Relaxed structures: P4/nmm PbBrF(001) on P4/nmm PrOBr(001)

1 cell of PbBrF(001) on 1 of PrOBr(001), with [010] along [100]; the film is strained by −1.7% and −1.7% in the plane and +3.0% along its normal. The learned potential PET-MAD placed the film on the substrate, for up to three pairs of terminations. DFT then relaxed up to 6 Å on each side of the interface, with the rest of the substrate held and the rest of the film rigid, and the same atoms of each slab alone.

The interface (12 Br, 6 F, 6 O, 6 Pb and 6 Pr atoms), relaxed in r2SCAN+rVV10:
36
Lattice="4.1023 0 0 0 4.1023 0 0 0 57.6" pbc="T T F"
Br 2.051 0.002 6.924
Pr 0.004 2.05 8.528
O 0.007 0.002 9.743
O 2.056 2.052 9.741
Pr 2.051 0.002 10.96
Br 0 2.051 12.469
Br 2.051 0 14.482
Pr 0 2.051 15.974
O 0 0 17.159
O 2.051 2.051 17.159
Pr 2.051 0 18.345
Br 0 2.051 19.836
Br 2.051 0 21.849
Pr 0.001 2.051 23.358
O 0.001 0 24.548
O 2.052 2.051 24.548
Pr 2.052 0 25.74
Br 0.002 2.051 27.257
Br 2.053 0.001 29.497
Pb 0.002 2.052 30.757
F 0.002 0.001 32.237
F 2.053 2.052 32.236
Pb 2.054 0.001 33.718
Br 0.003 2.052 34.964
Br 2.054 0.002 37.286
Pb 0.003 2.054 38.526
F 0.003 0.002 40.012
F 2.053 2.052 40.01
Pb 2.054 0.001 41.499
Br 0.003 2.052 42.742
Br 2.054 0.002 45.064
Pb 0.004 2.055 46.32
F 0.005 0.004 47.812
F 2.057 2.055 47.808
Pb 2.05 4.101 49.306
Br 0.004 2.055 50.632

The strained slab of P4/nmm PbBrF(001) alone (6 Br, 6 F and 6 Pb atoms), relaxed in r2SCAN+rVV10:
18
Lattice="4.1023 0 0 0 4.1023 0 0 0 34.56" pbc="T T F"
Br 2.054 0 6.703
Pb 0.002 2.049 8.016
F 0.003 0 9.493
F 2.055 2.05 9.493
Pb 2.054 4.102 10.974
Br 0.003 2.05 12.228
Br 2.054 0 14.551
Pb 0.003 2.051 15.791
F 0.003 0 17.277
F 2.053 2.05 17.274
Pb 2.054 4.101 18.763
Br 0.003 2.05 20.006
Br 2.054 0 22.329
Pb 0.004 2.053 23.584
F 0.005 0.002 25.077
F 2.057 2.053 25.072
Pb 2.05 4.099 26.571
Br 0.004 2.054 27.896
